Relaxed structures from a DFT study of the reaction Si-CH3 + HF → Si-F + CH4 of one molecule with one Si-CH3 bond in porous organosilicate glass (SiCOH) with two methyl groups to three Si (modelled as Si27C18O45H54)

They can include metastable forms, forms that only their symmetry keeps from distorting, and reference structures, such as a clean host or a free molecule. Many lattices were held, and may come from another functional. Learned potentials proposed many of the starting structures, and made any amorphous part.

A cell of the film after the reaction, with the volatile product taken out (17 C, 1 F, 51 H, 45 O and 27 Si atoms), relaxed in r2SCAN+rVV10:
141
Lattice="13.1147 -0.3886 -0.0922 -0.3884 13.3201 0.3641 -0.1153 0.3827 12.5071" pbc="T T T"
O 9.836 -0.212 -0.03
O 3.083 1.136 0.178
H 11.468 9.9 0.411
C 10.527 10.46 0.385
Si 10.843 12.273 0.433
Si 8.38 -0.17 0.643
O 0.772 5.213 0.612
Si 2.001 11.181 0.693
H 11.404 3.033 0.94
O 7.992 1.327 1.087
Si 2.204 5.788 1.123
H 9.927 10.151 1.248
O 1.62 9.736 1.282
H 7.89 4.403 1.408
H 6.228 3.789 1.482
Si 3.084 0.479 1.644
H 3.353 3.696 1.666
O 11.594 12.687 1.821
O 1.879 7.169 1.896
O 2.406 12.204 1.885
C 7.172 3.861 2.03
C 3.062 4.592 2.224
O 4.529 0.702 2.314
H 4.439 8.831 2.255
O 7.915 12.13 2.25
Si 2.018 8.673 2.446
Si 7.805 2.193 2.456
H 6.721 9.359 2.503
O 1.967 1.21 2.556
H 3.968 5.03 2.657
H 6.994 4.45 2.936
H 2.403 4.273 3.038
C 3.721 8.99 3.065
O 9.232 2.262 3.227
O 12.655 10.723 3.203
Si 11.84 12.12 3.312
O 6.775 1.405 3.449
C 7.159 9.69 3.447
H 3.841 10.019 3.423
Si 5.545 0.362 3.521
H 8.188 9.316 3.493
O 0.899 8.847 3.616
Si 7.19 11.519 3.582
O 5.694 12.162 3.7
O 13.052 -0.132 3.834
H 3.982 8.31 3.883
Si 1.211 1.249 3.979
H 11.171 6.466 4.074
O 10.443 11.848 4.066
O 0.683 2.74 4.319
H 6.595 9.236 4.267
Si 0.222 10.106 4.365
Si 9.82 2.169 4.745
O 11.258 2.916 4.733
O 4.828 0.534 4.95
H 2.628 6.322 4.864
H 9.787 7.237 4.877
O 8.004 11.977 4.912
C 10.731 6.71 5.046
O 10.06 0.619 5.162
O 2.206 0.791 5.157
O 1.363 10.936 5.162
O 12.209 9.146 5.276
Si 9.536 12.336 5.332
Si 12.75 2.897 5.367
H 10.515 5.765 5.554
H 8.509 4.024 5.683
O 0.01 4.827 5.782
H 2.967 4.864 5.8
H 7.698 2.468 5.936
C 8.67 2.972 5.939
C 2.619 5.901 5.875
Si 3.559 0.394 5.953
Si 11.886 7.742 6.034
O 0.195 7.372 6.386
H 3.331 6.454 6.492
H 2.398 8.524 6.458
H 3.938 9.404 6.461
Si 0.91 5.922 6.563
H 12.676 0.809 6.692
Si 2.018 10.912 6.652
H 9.915 10.409 6.808
O 3.037 12.166 6.791
C 12.848 1.87 6.897
C 2.946 9.346 6.922
C 10.034 11.493 6.884
H 9.069 2.932 6.958
H 11.091 11.688 7.102
H 3.81 2.528 7.155
C 3.795 1.467 7.422
H 0.717 2.354 7.462
O 11.226 8.128 7.469
H 12.103 2.195 7.632
O 0.769 11.084 7.689
H 9.443 11.852 7.733
H 4.739 1.235 7.926
H 3.067 9.112 7.983
H 2.983 1.307 8.14
O 0.946 5.576 8.156
H 4.706 7.364 9.065
Si 11.572 8.106 9.058
H 4.965 10.301 9.062
Si 0.503 10.906 9.271
O 12.327 6.71 9.394
O 12.558 9.338 9.437
H 4.602 11.972 9.507
H 2.622 3.666 9.618
H 4.427 5.698 9.587
Si 0.552 6.209 9.596
H 9.356 7.377 9.787
H 9.476 9.143 9.778
C 4.575 6.722 9.943
C 4.75 10.964 9.906
O -0.105 12.285 9.867
C 10.013 8.22 10.019
O 1.91 10.57 9.976
H 4.007 2.661 10.102
O 1.761 7.147 10.122
C 3.161 3.247 10.473
H 5.505 6.751 10.519
O 0.268 4.973 10.586
H 5.627 10.99 10.559
O 1.328 1.065 10.654
Si 3.27 10.43 10.851
Si 3.153 7.313 10.954
H 3.56 4.075 11.07
H 10.213 8.213 11.094
O 3.375 8.879 11.326
Si -0.01 13.101 11.258
Si 2.063 2.229 11.532
O 11.632 13.151 11.676
H 10.998 2.975 11.759
H 9.868 10.564 11.984
Si 0.05 4.465 12.122
O 3.124 11.385 12.167
O 0.926 3.105 12.282
H 10.799 4.66 12.282
O 3.047 6.47 12.339
C 11.401 3.755 12.412
O 0.6 12.141 12.413
F 6.823 13.073 12.418

A cell of the film after the reaction, with the volatile product taken out (17 C, 1 F, 51 H, 45 O and 27 Si atoms), relaxed in r2SCAN+rVV10:
141
Lattice="13.1147 -0.3886 -0.0922 -0.3884 13.3201 0.3641 -0.1153 0.3827 12.5071" pbc="T T T"
O 3.033 1.037 0.265
O 9.37 12.956 0.408
H 11.459 9.792 0.521
C 10.508 10.333 0.464
Si 10.781 12.152 0.529
O 0.744 5.126 0.714
Si 1.953 11.086 0.784
H 11.372 2.95 1.052
Si 7.928 13.012 1.11
O 7.94 1.196 1.173
Si 2.18 5.699 1.215
H 9.883 10.006 1.303
H 7.929 4.265 1.45
O 1.57 9.64 1.371
H 6.246 3.717 1.548
Si 3.039 0.382 1.732
H 3.321 3.599 1.747
O 11.501 12.577 1.931
O 1.864 7.078 1.997
O 2.363 12.106 1.977
C 7.196 3.763 2.089
C 3.045 4.499 2.306
O 4.486 0.61 2.398
H 4.386 8.817 2.355
O 7.879 12.013 2.372
Si 7.777 2.081 2.533
Si 1.972 8.585 2.543
O 1.922 1.109 2.646
H 3.961 4.93 2.725
H 6.654 9.25 2.658
H 7.051 4.376 2.984
H 2.395 4.187 3.131
C 3.665 8.932 3.172
O 9.205 2.115 3.305
O 12.59 10.619 3.299
Si 11.774 12.016 3.418
O 6.726 1.331 3.532
Si 5.5 0.284 3.61
H 8.128 9.219 3.639
C 7.099 9.594 3.594
H 3.757 9.954 3.556
O 0.84 8.747 3.701
Si 7.14 11.425 3.707
O 5.65 12.083 3.806
O 13.001 -0.23 3.918
H 3.948 8.238 3.97
Si 1.163 1.144 4.068
H 11.136 6.358 4.138
O 10.394 11.743 4.201
O 0.643 2.638 4.41
H 6.54 9.152 4.424
Si 0.162 10.002 4.456
Si 9.781 2.062 4.83
O 11.218 2.811 4.812
H 9.743 7.126 4.93
O 4.78 0.471 5.036
H 2.581 6.221 4.96
O 7.95 11.892 5.036
C 10.686 6.598 5.107
O 2.153 0.68 5.248
O 10.018 0.522 5.287
O 1.303 10.833 5.251
O 12.155 9.038 5.371
Si 12.705 2.787 5.457
Si 9.484 12.24 5.461
H 10.466 5.651 5.609
H 8.446 3.932 5.707
O -0.035 4.714 5.886
H 2.92 4.762 5.894
Si 3.514 0.292 6.035
H 7.658 2.375 6.019
C 8.623 2.891 5.999
C 2.57 5.798 5.97
Si 11.829 7.625 6.113
O 0.14 7.262 6.473
H 2.32 8.424 6.548
H 3.281 6.351 6.59
H 3.87 9.285 6.582
Si 0.862 5.816 6.658
Si 1.969 10.819 6.736
H 12.556 0.7 6.774
O 3.02 12.051 6.839
H 9.845 10.311 6.937
C 12.79 1.749 6.98
H 9.028 2.893 7.016
C 2.869 9.24 7.024
C 9.969 11.395 7.016
H 11.024 11.586 7.241
H 3.741 2.408 7.272
C 3.735 1.342 7.523
H 0.674 2.178 7.52
O 11.153 7.997 7.545
H 12.081 2.109 7.735
O 0.735 11.041 7.781
H 9.373 11.756 7.86
H 4.682 1.112 8.023
H 2.966 9.002 8.087
H 2.925 1.165 8.239
O 0.899 5.48 8.254
H 4.667 7.272 9.147
Si 11.515 8.007 9.13
H 4.895 10.232 9.13
Si 0.443 10.825 9.355
O 12.284 6.622 9.485
O 12.496 9.251 9.478
H 4.507 11.899 9.569
H 2.563 3.565 9.703
H 4.384 5.607 9.671
Si 0.507 6.121 9.69
H 9.307 7.276 9.877
H 9.421 9.043 9.862
C 4.534 6.631 10.026
C 4.675 10.895 9.972
O -0.178 12.189 9.973
C 9.963 8.123 10.102
O 1.839 10.474 10.076
H 3.95 2.561 10.183
O 1.719 7.06 10.21
C 3.107 3.148 10.557
H 5.464 6.659 10.602
H 5.556 10.94 10.619
O 1.265 0.973 10.749
O 0.224 4.892 10.689
Si 3.211 10.344 10.932
Si 3.114 7.226 11.037
H 3.508 3.977 11.149
H 10.17 8.118 11.176
O 3.336 8.793 11.402
Si -0.07 13.008 11.361
Si 2.011 2.134 11.623
O 11.577 13.058 11.788
H 10.956 2.898 11.87
H 9.889 10.433 12.042
Si 0.012 4.382 12.225
O 3.072 11.292 12.255
O 0.882 3.017 12.378
H 10.763 4.582 12.401
O 3.012 6.386 12.425
C 11.364 3.676 12.524
O 0.549 12.051 12.513
F 6.737 12.918 12.55

A cell of the film after the gas was taken out (18 C, 54 H, 45 O and 27 Si atoms), relaxed in r2SCAN+rVV10:
144
Lattice="13.1147 -0.3886 -0.0922 -0.3884 13.3201 0.3641 -0.1153 0.3827 12.5071" pbc="T T T"
O 3.111 1.001 0.179
O 9.446 12.986 0.33
H 11.455 9.767 0.443
C 10.518 10.327 0.357
Si 10.828 12.142 0.446
O 0.809 5.052 0.659
Si 2.037 11.033 0.685
H 11.457 2.873 1.04
Si 7.968 13.018 1.003
O 8.036 1.219 1.118
Si 2.248 5.63 1.145
H 9.855 10.007 1.169
O 1.671 9.588 1.284
H 8.001 4.297 1.481
Si 3.128 0.334 1.643
H 6.324 3.727 1.569
H 3.406 3.545 1.699
O 11.57 12.524 1.85
O 1.938 7.024 1.902
O 2.48 12.055 1.865
C 7.278 3.762 2.105
O 4.575 0.574 2.304
C 3.116 4.446 2.251
H 4.487 8.695 2.291
O 7.99 12.038 2.307
Si 7.867 2.067 2.492
Si 2.062 8.528 2.454
H 6.766 9.265 2.52
O 2.002 1.036 2.563
H 4.024 4.888 2.673
H 7.131 4.337 3.024
H 2.463 4.133 3.072
C 3.756 8.855 3.091
O 12.658 10.551 3.197
O 9.286 2.095 3.282
Si 11.844 11.949 3.329
H 3.869 9.886 3.445
Si 5.583 0.249 3.526
O 6.802 1.303 3.472
H 8.219 9.198 3.53
C 7.195 9.585 3.473
O 0.932 8.695 3.613
Si 7.243 11.415 3.612
O 5.74 12.052 3.712
H 4.011 8.18 3.915
Si 1.234 1.077 3.982
H 11.295 6.291 3.991
O 10.475 11.665 4.125
O 0.704 2.57 4.312
H 6.613 9.133 4.28
O -0.424 13.404 4.29
Si 0.232 9.942 4.361
Si 9.872 2.003 4.798
O 11.299 2.772 4.795
H 9.861 6.981 4.78
O 4.845 0.417 4.945
H 2.723 6.14 4.958
C 10.823 6.49 4.959
O 8.031 11.857 4.966
O 10.141 0.457 5.213
O 2.222 0.627 5.17
O 1.355 10.791 5.164
O 12.232 8.961 5.274
Si 12.805 2.727 5.391
H 10.637 5.522 5.434
Si 9.572 12.179 5.383
H 8.542 3.837 5.759
O 0.092 4.649 5.808
Si 3.585 0.229 5.948
H 3.042 4.703 5.931
H 7.741 2.271 5.977
C 8.71 2.781 5.998
C 2.684 5.738 5.976
Si 11.915 7.537 6
H 2.429 8.395 6.311
O 0.234 7.2 6.394
Si 0.954 5.757 6.609
H 3.374 6.309 6.603
H 3.955 9.252 6.583
Si 2.027 10.764 6.645
H 12.72 0.631 6.7
O 3.09 11.986 6.745
C 12.922 1.686 6.91
C 2.913 9.169 6.91
H 9.939 10.24 6.85
C 10.049 11.325 6.937
H 9.101 2.726 7.019
H 3.819 2.331 7.21
H 11.101 11.528 7.172
C 3.814 1.263 7.447
O 11.198 7.887 7.417
H 0.805 2.142 7.45
H 12.203 2.022 7.665
O 0.807 10.999 7.702
H 9.443 11.675 7.779
H 4.764 1.026 7.938
H 2.896 8.839 7.953
H 3.008 1.076 8.165
O 0.936 5.421 8.205
H 4.728 10.187 8.869
Si 11.534 7.944 9.008
H 4.688 7.215 9.056
O 12.484 9.217 9.335
Si 0.472 10.76 9.263
O 12.32 6.583 9.413
H 4.387 5.542 9.544
H 4.561 11.826 9.504
H 2.608 3.529 9.621
Si 0.532 6.068 9.635
H 9.314 7.216 9.726
H 9.428 8.982 9.695
C 4.657 10.774 9.789
C 4.557 6.554 9.92
O -0.116 12.13 9.898
C 9.966 8.064 9.953
O 1.834 10.343 10.015
H 3.999 2.522 10.076
O 1.747 6.999 10.164
H 5.596 10.657 10.338
C 3.159 3.104 10.466
H 5.495 6.555 10.484
O 0.23 4.846 10.637
O 1.346 0.909 10.667
Si 3.234 10.249 10.825
Si 3.158 7.147 10.963
H 10.157 8.07 11.03
H 6.954 0.17 11.054
H 3.567 3.928 11.062
O 3.396 8.713 11.33
Si -0.002 12.953 11.285
Si 2.076 2.082 11.536
O 11.652 13.021 11.71
H 11.004 2.813 11.869
H 9.929 10.444 11.913
H 6.825 11.825 11.957
O 3.137 11.233 12.128
Si 0.058 4.316 12.172
O 0.94 2.955 12.29
O 3.077 6.299 12.347
C 6.591 12.839 12.297
H 10.813 4.497 12.398
O 0.62 11.997 12.438
C 11.424 3.596 12.509
H 5.587 12.822 12.735
